Relaxed surfaces of Cu5Ga9Se16 (P-4m2)

Miller indices refer to the conventional cell with roughly a = 7.8 Å, c = 11.1 Å. A slab's termination, or an adsorbate's site, needn't be the most stable one. Unless it was free, the lattice is the bulk crystal's, which may come from another functional.

A (001) slab (5 Cu, 9 Ga and 16 Se atoms), relaxed in r2SCAN with the first 10 atoms held:
30
Lattice="7.7956 0 0 0 7.7956 0 0 0 25.3765" pbc="T T F"
Se 2.038 0 11.409
Se 5.758 0 11.409
Se 1.853 3.898 11.362
Se 5.942 3.898 11.362
Cu 0 0 12.688
Ga 3.898 3.898 12.688
Se 3.898 1.853 14.014
Se 0 2.038 13.967
Se 0 5.758 13.967
Se 3.898 5.942 14.014
Cu 0 0 8.2
Cu 3.898 3.898 8.159
Se 3.898 1.7 8.381
Se 3.898 6.096 8.381
Se 0 2.205 8.454
Se 0 5.591 8.454
Ga 1.969 1.869 9.901
Ga 5.827 1.869 9.901
Ga 1.969 5.927 9.901
Ga 5.827 5.927 9.901
Ga 1.868 1.973 15.475
Ga 5.928 1.973 15.475
Ga 1.868 5.823 15.475
Ga 5.928 5.823 15.475
Se 1.702 0 16.942
Se 6.094 0 16.942
Se 2.202 3.898 16.975
Se 5.593 3.898 16.975
Cu 3.898 0 17.164
Cu 0 3.898 17.232

A (112) slab (15 Cu, 27 Ga and 48 Se atoms), relaxed in r2SCAN:
90
Lattice="11.0247 0 0 0 15.7414 0 0 0 26.03" pbc="T T F"
Se 1.392 4.161 6.637
Se 1.257 8.006 7.017
Se 1.377 -0.001 7.067
Se 1.571 11.987 7.35
Ga 1.977 2.159 7.605
Cu 2.319 6.022 7.583
Ga 2.451 9.887 7.707
Se 4.774 9.999 8.336
Se 4.266 2.123 8.742
Cu 0.201 3.885 8.731
Se 9.701 2.045 8.934
Se 9.64 5.966 8.869
Ga 11.023 0.095 9.003
Se 4.119 5.967 9.046
Se 3.986 13.845 9.014
Se 9.586 13.789 8.951
Ga 10.971 7.984 9.122
Ga 10.997 11.765 9.116
Se 9.565 9.901 9.194
Ga 5.2 8.02 9.513
Cu 5.244 4.018 9.611
Cu 5.277 12.001 9.56
Ga 5.057 0.083 9.733
Cu 2.987 2.036 10.826
Se 1.431 3.986 10.927
Se 1.453 0.159 11.048
Cu 8.548 2.118 10.951
Se 7.039 4.002 11.041
Ga 8.509 5.962 10.957
Se 1.528 8.12 11.006
Se 7.043 11.746 11.044
Ga 8.298 13.804 11.023
Se 7.031 0.194 11.057
Ga 2.668 6.043 11.094
Se 7.031 8.11 11.056
Se 1.444 11.78 11.146
Ga 2.706 13.847 11.092
Ga 11.012 4.119 12.917
Se 4.141 9.982 12.892
Cu 0.12 0.149 13.015
Cu 5.59 0.149 13.015
Se 4.188 2.132 12.95
Se 9.711 2.065 13.022
Ga 5.663 4.079 13.043
Se 9.679 6.114 13.029
Cu 0.156 8.02 13.015
Ga 5.579 8.02 13.015
Se 9.679 9.926 13.001
Ga 5.663 11.961 12.987
Se 9.711 13.975 13.008
Se 4.141 6.058 13.138
Ga 11.012 11.922 13.113
Se 4.188 13.908 13.08
Ga 2.706 2.193 14.938
Se 1.444 4.26 14.884
Ga 2.668 9.997 14.936
Se 1.453 0.14 14.982
Se 7.031 0.105 14.973
Ga 8.298 2.236 15.007
Se 7.043 4.294 14.986
Se 1.528 7.92 15.024
Se 7.031 7.93 14.974
Se 7.039 12.038 14.989
Ga 8.509 10.078 15.073
Se 1.431 12.054 15.103
Cu 8.548 13.923 15.079
Cu 2.987 14.004 15.204
Ga 5.057 0.216 16.297
Cu 5.244 12.022 16.419
Cu 5.277 4.04 16.47
Ga 5.2 8.02 16.517
Se 9.565 6.139 16.836
Ga 10.997 4.275 16.914
Ga 10.971 8.056 16.908
Ga 11.023 0.203 17.027
Se 3.986 2.195 17.016
Se 4.119 10.073 16.984
Se 9.586 2.251 17.079
Se 9.701 13.995 17.096
Se 9.64 10.074 17.161
Cu 0.201 12.155 17.299
Se 4.266 13.917 17.288
Se 4.774 6.041 17.694
Ga 2.451 6.153 18.323
Cu 2.319 10.018 18.447
Ga 1.977 13.881 18.425
Se 1.571 4.053 18.68
Se 1.377 0.3 18.963
Se 1.257 8.034 19.013
Se 1.392 11.879 19.393

A (001) slab (5 Cu, 9 Ga and 16 Se atoms), relaxed in r2SCAN with the first 16 atoms held:
30
Lattice="7.7956 0 0 0 7.7956 0 0 0 24.0972" pbc="T T F"
Ga 1.868 1.965 9.838
Ga 5.927 1.965 9.838
Ga 1.868 5.831 9.838
Ga 5.927 5.831 9.838
Se 1.96 0 11.287
Se 5.836 0 11.287
Se 1.952 3.898 11.318
Se 5.843 3.898 11.318
Cu 0 0 12.688
Cu 3.898 0 12.689
Cu 0 3.898 12.687
Cu 3.898 3.898 12.688
Se 0 1.96 14.089
Se 3.898 1.952 14.058
Se 0 5.836 14.089
Se 3.898 5.843 14.058
Ga 3.898 3.898 6.706
Cu 0 0 8.052
Se 0 2.202 8.286
Se 0 5.593 8.286
Se 3.898 1.869 8.45
Se 3.898 5.926 8.45
Ga 1.956 1.95 15.615
Ga 5.84 1.95 15.615
Ga 1.956 5.845 15.615
Ga 5.84 5.845 15.615
Se 1.964 0 17.002
Se 5.832 0 17.002
Se 1.972 3.898 17.005
Se 5.823 3.898 17.005

A (113) slab (20 Cu, 36 Ga and 64 Se atoms), relaxed in r2SCAN with the first 42 atoms held:
120
Lattice="11.0247 0 0 5.5123 19.993 0 0 0 26.5316" pbc="T T F"
Se 6.898 14.39 11.328
Se 4.067 4.374 11.433
Se 12.4 14.399 11.36
Se 9.584 4.404 11.469
Ga 5.512 6.315 11.717
Cu 11.025 6.315 11.717
Cu 8.269 16.311 11.717
Cu 13.781 16.311 11.716
Se 9.584 8.225 11.965
Se 4.067 8.255 12.001
Se 6.888 18.223 12.074
Se 12.41 18.232 12.106
Ga 5.581 10.188 12.432
Ga 8.223 0.256 12.487
Ga 10.956 10.112 12.483
Ga 2.802 0.143 12.563
Se 1.446 2.206 12.906
Se 6.953 2.228 12.947
Se 4.127 12.097 12.885
Se 9.649 12.124 12.906
Cu 5.512 14.031 13.266
Cu 11.025 14.031 13.266
Se 12.466 5.841 13.584
Se 6.958 5.864 13.626
Se 9.649 15.939 13.626
Se 15.151 15.965 13.646
Ga 2.71 7.814 14.045
Ga 8.314 7.927 13.968
Ga 10.956 17.95 14.048
Ga 5.581 17.875 14.1
Se 12.41 9.83 14.426
Se 6.888 9.84 14.458
Se 15.091 19.807 14.531
Se 9.584 19.837 14.567
Cu 5.512 1.755 14.815
Ga 11.025 1.755 14.815
Cu 8.269 11.751 14.814
Cu 13.781 11.752 14.815
Se 4.071 3.666 15.063
Se 9.579 3.696 15.099
Se 6.898 13.673 15.204
Se 12.4 13.663 15.172
Se 4.033 5.064 7.36
Se 9.367 5.366 7.437
Se 6.923 14.963 7.444
Se 12.356 15.1 7.399
Se 4.413 9.125 7.525
Se 9.845 9.077 7.785
Se 6.874 18.941 7.818
Se 12.422 19.052 7.926
Cu 10.904 3.828 7.961
Ga 5.002 7.05 8.134
Ga 7.838 16.902 8.354
Ga 13.354 16.985 8.38
Ga 10.736 7.024 8.496
Se 4.044 12.738 8.818
Se 6.765 2.81 8.874
Se 9.541 12.773 8.867
Cu 5.247 10.702 8.977
Cu 2.447 0.476 9.1
Cu 7.895 0.769 9.129
Se 1.462 2.694 9.069
Ga 10.776 10.754 9.062
Ga 2.793 4.76 9.329
Ga 5.48 14.619 9.296
Ga 11.067 14.716 9.321
Ga 8.169 4.645 9.513
Se 6.883 6.777 9.798
Se 9.726 16.711 9.846
Se 15.249 16.694 9.838
Se 12.574 6.796 9.893
Cu 5.786 18.595 9.918
Cu 11.273 18.629 9.971
Se 9.717 0.435 10.543
Se 6.987 10.368 10.496
Se 4.207 0.48 10.597
Se 12.545 10.39 10.57
Ga 13.867 12.536 10.859
Ga 5.607 2.47 10.96
Ga 10.926 2.485 10.978
Ga 8.181 12.392 10.972
Ga 11.073 5.633 15.515
Ga 5.458 5.546 15.613
Ga 8.181 15.672 15.56
Ga 13.87 15.522 15.676
Se 4.23 7.633 15.952
Se 9.7 7.59 15.968
Se 6.988 17.7 16.033
Se 12.542 17.659 15.963
Se 7.048 1.233 16.635
Cu 11.287 9.427 16.569
Cu 5.774 9.476 16.608
Se 1.378 1.321 16.743
Se 4.211 11.366 16.705
Se 9.738 11.351 16.674
Ga 8.136 3.347 17.135
Ga 2.834 3.375 17.096
Ga 5.494 13.429 17.24
Ga 11.05 13.36 17.204
Cu 7.885 7.319 17.408
Cu 2.455 7.584 17.426
Se 12.493 5.384 17.523
Ga 10.774 17.32 17.487
Se 6.773 5.257 17.609
Cu 5.257 17.342 17.556
Se 9.528 15.296 17.659
Se 15.08 15.31 17.714
Ga 5.2 1.087 18.057
Ga 7.835 11.093 18.143
Ga 13.353 11.147 18.186
Ga 10.575 0.951 18.363
Cu 10.883 4.313 18.639
Se 6.931 9.022 18.635
Se 12.364 9.111 18.685
Se 9.862 18.994 18.766
Se 15.443 18.907 19.02
Se 3.981 2.783 19.083
Se 6.924 13.025 19.085
Se 12.346 13.037 19.135
Se 9.328 2.835 19.231

A (100) slab (10 Cu, 18 Ga and 32 Se atoms), relaxed in r2SCAN with the first 30 atoms held:
60
Lattice="7.7956 0 0 0 11.236 0 0 0 27.8715" pbc="T T F"
Ga 1.965 2.768 10.976
Ga 5.831 2.768 10.976
Se 3.898 9.91 10.961
Se 0 4.217 11.068
Se 3.898 4.248 11.06
Ga 1.868 8.468 11.073
Ga 5.927 8.468 11.073
Se 0 9.957 11.146
Ga 3.898 0 13.006
Se 1.853 1.326 13.006
Se 5.942 1.326 13.006
Cu 0 5.619 13.006
Cu 3.898 5.618 13.006
Se 1.952 6.988 13.006
Se 5.843 6.988 13.006
Se 0 4.217 14.944
Ga 1.868 8.468 14.939
Ga 5.927 8.468 14.939
Se 0 9.957 14.866
Ga 1.965 2.768 15.035
Ga 5.831 2.768 15.035
Se 3.898 4.248 14.951
Se 3.898 9.91 15.05
Cu 0 0 16.904
Se 2.038 1.279 16.904
Se 5.758 1.279 16.904
Cu 0 5.618 16.904
Cu 3.898 5.617 16.904
Se 1.96 7.019 16.904
Se 5.836 7.019 16.904
Se 0 4.378 6.656
Se 3.898 4.359 6.672
Se 3.898 9.79 6.682
Se 0 9.988 6.894
Ga 1.977 8.951 7.758
Ga 5.818 8.951 7.758
Ga 1.933 3.611 7.904
Ga 5.862 3.611 7.904
Cu 0 5.259 8.906
Cu 3.898 5.275 8.896
Cu 0 0.033 9.049
Se 2.014 1.458 8.987
Se 5.782 1.458 8.987
Se 1.95 6.986 9.109
Se 5.846 6.986 9.109
Se 3.898 9.815 18.694
Se 3.898 4.194 18.834
Ga 1.938 2.702 18.86
Ga 5.858 2.702 18.86
Se 0 4.195 18.861
Ga 1.839 8.442 18.957
Ga 5.957 8.442 18.957
Se 0 9.968 18.96
Ga 3.898 0.404 20.248
Cu 0 6.025 20.333
Cu 3.898 6.022 20.291
Se 1.86 1.334 20.799
Se 5.936 1.334 20.799
Se 1.957 7.139 20.933
Se 5.838 7.139 20.933
